Relaxed surfaces of ZnCd2Cu4 (R-3)

Miller indices refer to the conventional cell with roughly a = 13.1 Å, c = 12.1 Å. A slab's termination, or an adsorbate's site, needn't be the most stable one. Unless it was free, the lattice is the bulk crystal's, which may come from another functional.

A (10-11) slab (24 Cd, 48 Cu and 12 Zn atoms), relaxed in r2SCAN with the first 40 atoms held:
84
Lattice="8.5771 0 0 -1.4021 8.4617 0 0 0 30.4672" pbc="T T F"
Cd 2.169 5.428 11.51
Cu 6.51 4.045 11.939
Cu 1.486 8.326 11.921
Cu 5.81 8.301 11.917
Zn 2.152 2.537 12.298
Cu 7.971 2.11 12.508
Cd 5 1.668 12.624
Cu 0.788 0.213 13.076
Cu 0.091 4.409 13.101
Cu 4.338 4.408 13.107
Cd 3.599 7.222 13.531
Cu 0.8 6.731 13.706
Cd 6.537 6.297 13.844
Cu 2.904 0.574 14.29
Cu 7.218 0.552 14.291
Cu 2.216 4.764 14.29
Cd 6.536 3.318 14.69
Cu 3.639 2.849 14.871
Cd 0.829 2.335 14.979
Zn 5.072 0.924 15.489
Zn 0.082 5.155 15.489
Zn 4.371 5.155 15.489
Cd -0.664 7.974 15.999
Cu 5.102 7.461 16.106
Cd 2.206 6.992 16.287
Cu 2.926 1.296 16.686
Cu 7.24 1.274 16.687
Cu 6.526 5.545 16.687
Cd 2.205 4.013 17.133
Cu 7.941 3.578 17.271
Cd 5.143 3.088 17.446
Cu 0.779 1.635 17.901
Cu 0.074 5.901 17.877
Cu 4.404 5.902 17.871
Cd 5.144 0.179 18.353
Cu 0.771 8.199 18.469
Zn 6.59 7.772 18.679
Cu 2.232 6.265 19.039
Cu 2.932 2.008 19.06
Cu 7.256 1.984 19.057
Zn 6.541 2.512 7.24
Zn 1.592 6.933 7.346
Zn 5.632 6.879 7.381
Cu 8.001 0.673 7.844
Cd 2.097 1.2 7.78
Cd 5.021 0.256 7.873
Cu 0.088 2.905 8.409
Cu 4.399 2.88 8.383
Cu -0.646 7.152 8.363
Cd 3.571 5.485 8.634
Cd 6.58 4.731 8.931
Cu 0.782 5.223 8.973
Cu 2.204 3.294 9.591
Cu 5.906 7.655 9.644
Cu 1.411 7.532 9.672
Cd 6.53 1.851 10.116
Cu 3.588 1.379 10.177
Zn 0.788 0.961 10.475
Cu 0.08 3.642 10.739
Cu 4.348 3.662 10.738
Cu 3.637 7.897 10.701
Cd -0.632 6.469 11.187
Zn 5.074 5.97 11.278
Cd 6.56 4.868 19.441
Zn 3.653 4.329 19.609
Cd 0.768 3.799 19.773
Cu 5.1 2.39 20.154
Cu 0.033 6.639 20.19
Cu 4.413 6.621 20.193
Zn 0.809 0.906 20.435
Cu 6.582 0.44 20.755
Cd 2.196 8.361 20.924
Cu 7.149 2.803 21.45
Cu 6.511 6.943 21.431
Cu 3.046 2.909 21.487
Cu -0.596 5.03 21.958
Cd 2.164 5.5 22.083
Cd 5.172 4.654 22.212
Cu 0.791 3.046 22.384
Cu 0.101 7.376 22.459
Cu 4.294 7.388 22.48
Cu 2.202 1.157 22.856
Cd 5.05 1.626 22.855
Cd 8.05 0.714 23.046

A (10-11) slab (24 Cd, 48 Cu and 12 Zn atoms), relaxed in r2SCAN with the first 40 atoms held:
84
Lattice="8.5771 0 0 -1.4021 8.4617 0 0 0 30.5778" pbc="T T F"
Cd 6.402 3.322 11.426
Cu 2.19 1.866 11.878
Cu 1.493 6.062 11.903
Cu 5.74 6.061 11.909
Cd 6.403 0.413 12.333
Cu 2.203 8.385 12.509
Cd -0.638 7.95 12.646
Cu 0.043 2.205 13.093
Cu 4.306 2.227 13.092
Cu 3.618 6.418 13.093
Cd -0.639 4.971 13.492
Cu 5.041 4.502 13.674
Cd 2.231 3.989 13.781
Zn 6.474 2.577 14.291
Zn 1.484 6.808 14.291
Zn 5.773 6.808 14.291
Cd 2.14 1.166 14.801
Cu 7.907 0.652 14.908
Cd 5.01 0.183 15.089
Cu 0.065 2.928 15.489
Cu 4.328 2.95 15.489
Cu -0.649 7.199 15.489
Cd 3.607 5.666 15.935
Cu 0.766 5.232 16.073
Cd 6.545 4.741 16.248
Cu 2.181 3.289 16.703
Cu 1.476 7.554 16.679
Cu 5.806 7.555 16.673
Cd 6.546 1.833 17.155
Cu 3.575 1.391 17.271
Zn 0.817 0.964 17.481
Cu 3.634 7.918 17.841
Cu 0.081 3.637 17.859
Cu 4.334 3.662 17.862
Cd -0.602 6.535 18.27
Zn 5.072 5.981 18.44
Cd 2.169 5.428 18.61
Cu 6.51 4.045 19.039
Cu 1.486 8.326 19.021
Cu 5.81 8.301 19.018
Cu 2.204 0.446 7.441
Cu 1.385 4.473 7.441
Cu 5.923 4.839 7.404
Cd 4.951 7.414 7.635
Cd -0.552 6.5 7.688
Cu 2.178 6.886 7.826
Cu 0.056 0.716 8.384
Cu 4.343 0.685 8.422
Cu 3.604 4.933 8.356
Cd 7.875 3.398 8.702
Cu 5.006 3.034 8.892
Zn 2.346 2.581 8.996
Cu 6.468 1.129 9.5
Cu 1.528 5.297 9.609
Cu 5.651 5.276 9.668
Cd 0.796 8.154 10.049
Zn 6.479 7.621 10.139
Cd 3.575 7.076 10.358
Cu 0.025 1.499 10.709
Cu 4.306 1.553 10.701
Cu -0.671 5.682 10.73
Zn 3.514 4.143 11.136
Cu 0.78 3.76 11.309
Zn 2.178 2.527 19.326
Cu 7.947 2.104 19.597
Cd 5.017 1.66 19.704
Cu 0.792 0.222 20.133
Cu 0.063 4.397 20.197
Cu 4.33 4.397 20.209
Cd 3.608 7.239 20.529
Cu 0.824 6.706 20.737
Cd 6.494 6.212 20.937
Cu 2.2 4.69 21.388
Cu 2.882 0.552 21.467
Cu 7.272 0.618 21.48
Cu 3.65 2.786 21.898
Cd 6.524 3.272 21.894
Cd 0.887 2.36 22.029
Zn 5.07 0.918 22.612
Zn 4.345 5.063 22.643
Zn 0.055 5.161 22.567
Cd -0.675 7.916 22.9
Cu 5.028 7.359 22.96
Cd 2.26 6.915 23.216

A (01-12) slab (24 Cd, 48 Cu and 12 Zn atoms), relaxed in r2SCAN with the first 33 atoms held:
84
Lattice="8.5771 0 0 0 13.0837 0 0 0 24.8664" pbc="T T F"
Cu 2.203 2.349 10.397
Cu 2.181 8.833 10.407
Cd 5.001 2.839 10.572
Zn 1.484 0 10.775
Zn 5.773 0 10.775
Cd 6.545 10.244 10.977
Cu 0.788 4.251 11.142
Cu 0.766 10.735 11.153
Cd 3.607 11.158 11.322
Cu 0.081 8.369 11.522
Cu 4.334 8.386 11.54
Cd 5 5.663 11.716
Cu 7.971 6.079 11.907
Cu 7.928 12.626 11.949
Zn 2.152 6.542 12.015
Cu 7.218 3.743 12.296
Cu 2.904 3.76 12.309
Cd 3.608 0.914 12.557
Cu 6.505 1.391 12.714
Cu 6.51 7.935 12.693
Cd 0.738 1.856 12.957
Cu 1.476 12.146 13.094
Cu 5.806 12.15 13.09
Cd 2.169 9.276 13.238
Zn 5.072 3.271 13.458
Zn 5.072 9.813 13.458
Cd 7.975 10.349 13.678
Cu 0.091 7.48 13.822
Cu 4.338 7.475 13.826
Cd 0.829 4.686 13.959
Cu 3.639 5.151 14.202
Cu 3.634 11.69 14.223
Cd 6.536 5.628 14.359
Cd 5.089 7.349 7.312
Cu 7.93 1.509 7.562
Cu 8.001 7.848 7.643
Cd 2.099 8.286 7.712
Cu 2.717 5.644 7.845
Cd 3.552 2.792 7.94
Zn 6.377 3.306 7.878
Cu 7.283 5.618 7.88
Zn 6.476 9.769 8.035
Cd 0.757 3.757 8.172
Cu 1.468 0.939 8.491
Cu 5.754 0.988 8.481
Cd 2.302 11.266 8.574
Cd 7.927 12.142 8.64
Cu 4.99 5.096 8.781
Cu 5.104 11.655 8.868
Cu 4.291 9.374 9.157
Cu 0.126 9.536 9.163
Zn 0.743 6.386 9.543
Cu 3.629 0.441 9.572
Cu 3.608 7.003 9.678
Cd 6.549 7.429 9.944
Cu 7.14 4.628 10.037
Cu 2.891 4.718 10.067
Cd 7.93 1.922 10.288
Zn 7.851 0.04 14.635
Cu 2.917 2.788 14.57
Cu 7.266 2.83 14.592
Cu 2.185 0.447 14.993
Cu 2.214 7.007 15.006
Cd 5.11 0.938 15.229
Cu 1.437 11.213 15.291
Cu 5.836 11.227 15.304
Cu 0.827 2.284 15.838
Cd 6.556 8.438 15.836
Cu 0.782 8.896 15.784
Cd 3.509 9.248 16.121
Zn 4.311 6.513 16.219
Zn 0.178 6.546 16.296
Cu 8.013 4.197 16.486
Cd 5.178 3.675 16.592
Cu 7.918 10.755 16.557
Cd 2.223 4.519 16.67
Cu 3.06 1.843 16.802
Cu 7.263 1.78 16.752
Cu 6.502 6.007 17.047
Zn 0.588 13.026 16.98
Cd 3.647 12.237 17.124
Cu 6.545 12.642 17.129
Cu 5.589 10.39 17.472
Cu 1.575 10.593 17.52

A (11-20) slab (24 Cd, 48 Cu and 12 Zn atoms), relaxed in r2SCAN with the first 32 atoms held:
84
Lattice="8.5771 0 0 -2.8041 10.734 0 0 0 27.4812" pbc="T T F"
Cu 2.155 1.174 11.408
Cu 0.796 6.499 11.414
Cd 6.402 6.308 11.829
Cu 0.033 2.315 11.884
Cu 4.28 2.319 11.888
Cd -0.639 8.952 11.864
Cu 6.438 3.449 12.344
Cu 5.041 8.794 12.341
Cu 0.037 4.602 12.794
Cu 4.29 4.62 12.778
Cd 2.231 8.552 12.806
Cd 6.411 0.547 12.876
Cu 2.19 5.734 13.241
Cu 3.57 0.378 13.299
Cd 2.202 2.903 13.685
Cu 0.043 6.888 13.749
Cu 4.306 6.902 13.732
Cd 0.772 0.202 13.79
Zn -0.701 2.683 14.221
Zn -2.103 8.05 14.221
Cd 6.403 5.165 14.653
Cu 0.065 9.199 14.71
Cu 4.328 9.213 14.693
Cd 4.973 2.464 14.758
Cu 3.605 4.989 15.143
Cu 2.181 10.367 15.201
Cu 7.138 0.765 15.648
Cd 0.764 4.82 15.566
Cd 2.14 7.549 15.636
Cu 2.885 0.747 15.665
Cu 0.737 1.918 16.099
Cu -0.671 7.307 16.101
Cd -0.678 5.567 7.433
Cu 5.846 1.544 7.463
Zn -0.623 2.711 7.616
Zn 6.406 8.1 7.748
Cd 4.983 10.5 8.019
Cu 5.762 3.848 8.16
Cd 3.53 7.779 8.338
Cu 1.418 3.883 8.359
Cu 2.216 10.369 8.625
Cd 3.526 2.176 8.792
Cu 3.558 5 8.756
Cd -0.572 10.146 8.897
Cu 5.706 6.129 9.072
Cu 1.496 6.156 9.123
Cu 0.797 1.835 9.456
Cu -0.671 7.295 9.555
Cu 1.457 8.445 9.998
Cd 6.429 1.772 10.114
Cu 5.736 8.39 10.084
Cd -0.623 4.396 10.167
Cu 5.019 4.212 10.473
Cu 3.604 9.579 10.527
Zn 4.254 0.012 10.937
Zn -2.788 10.729 10.93
Zn 2.253 3.972 10.955
Zn 3.501 6.511 11.048
Cu 2.872 3.054 16.51
Cd 5.022 7.13 16.537
Cu 7.181 3.058 16.568
Cd -2.07 9.797 16.609
Cu 5.012 4.177 17.014
Cu 3.625 9.557 17.004
Zn 0.843 9.585 17.286
Zn 2.858 5.367 17.408
Zn 5.062 1.298 17.469
Zn 7.155 5.331 17.628
Cu 2.146 1.147 17.886
Cu 0.726 6.484 17.982
Cu -1.44 7.658 18.459
Cu 2.917 7.656 18.477
Cd 7.806 0.897 18.622
Cd 0.596 3.644 18.596
Cu 6.296 3.189 18.807
Cu 5.061 8.827 18.873
Cu 2.852 10.025 19.17
Cu -1.347 9.963 19.289
Cd 3.618 3.188 19.39
Cd 5.013 6.022 19.418
Cu 3.625 0.414 19.57
Cu 2.265 5.605 19.698
Cd 0.762 8.372 19.915
Cu 1.5 1.591 20.08

A (02-21) slab (24 Cd, 48 Cu and 12 Zn atoms), relaxed in r2SCAN with the first 34 atoms held:
84
Lattice="11.0942 0 0 -3.3792 10.567 0 0 0 24.394" pbc="T T F"
Cd 2.273 0.638 10.218
Cu 1.67 10.346 10.239
Cu 7.239 10.348 10.241
Cd 4.47 9.42 10.291
Zn 8.926 1.583 10.592
Cu 1.709 3.386 10.945
Cu 7.234 3.385 10.943
Cd -1.091 4.312 10.892
Cd 4.485 2.527 10.966
Cu -0.006 8.678 11.002
Cu 5.589 5.18 11.298
Cd 6.763 7.876 11.597
Cu 0.064 1.676 11.707
Cu -1.615 7.017 11.722
Cu 3.916 6.966 11.687
Cd 1.127 6.189 11.808
Cu 2.217 8.764 12.067
Cd 6.655 0.857 12.327
Cu 7.82 5.299 12.428
Cu 0.54 10.542 12.449
Cu 6.138 10.563 12.426
Zn -2.115 9.644 12.567
Cu 2.275 1.783 12.782
Cd 3.379 4.502 13.005
Zn 0.606 3.608 13.161
Zn 6.153 3.608 13.161
Zn 4.463 8.891 13.161
Cd 8.927 2.714 13.316
Cu -1.064 5.432 13.539
Zn -0.052 8.138 13.754
Cu 4.486 1.916 13.893
Cu 2.788 7.22 13.895
Cu 8.387 7.24 13.872
Cd 5.651 6.359 13.994
Cd -2.212 7.402 7.345
Cu 0.478 6.754 7.438
Cu 6.089 6.256 7.545
Cu 2.278 1.238 7.568
Cu 4.413 8.222 7.726
Cd 8.882 0.365 7.893
Zn 3.671 5.545 7.886
Zn -1.059 4.859 7.957
Cd 0.05 9.387 7.978
Zn 2.818 10.102 7.96
Zn -2.811 10.164 7.954
Cu 4.535 1.397 8.409
Cd 0.085 2.407 8.598
Cu 8.423 3.189 8.733
Cu 2.983 3.254 8.702
Zn 5.663 3.828 8.695
Cu 6.705 8.42 8.657
Cu 1.252 4.984 8.991
Cd 2.217 7.623 9.323
Cu 6.738 1.505 9.405
Cd 7.749 5.779 9.581
Cu -0.505 6.741 9.587
Cu 5.05 6.802 9.585
Cu -2.206 8.584 9.924
Cu 3.344 5.076 10.303
Cu 6.711 8.997 14.22
Cd 0.111 1.027 14.412
Cu 2.779 0.158 14.524
Cu 8.354 0.263 14.562
Cu 1.122 5.509 14.668
Cd 2.184 9.863 14.724
Cu 6.656 2.08 15.069
Cu 4.91 3.83 15.4
Cu -0.612 3.885 15.416
Cu -2.222 9.093 15.4
Cd 7.82 4.629 15.721
Cd 2.201 3.108 15.758
Zn 3.276 5.658 15.865
Cu 1.592 7.515 15.951
Cu 8.874 2.109 16.081
Cd -1.028 6.658 16.083
Cu 7.233 7.403 16.055
Cd 4.404 8.243 16.274
Cu 0.01 9.246 16.327
Cu 7.2 0.305 16.647
Cd 4.451 1.301 16.586
Cu 5.559 5.8 16.635
Cu 1.764 0.533 16.678
Cd 6.652 10.154 16.811
Cu 0.003 2.112 16.934
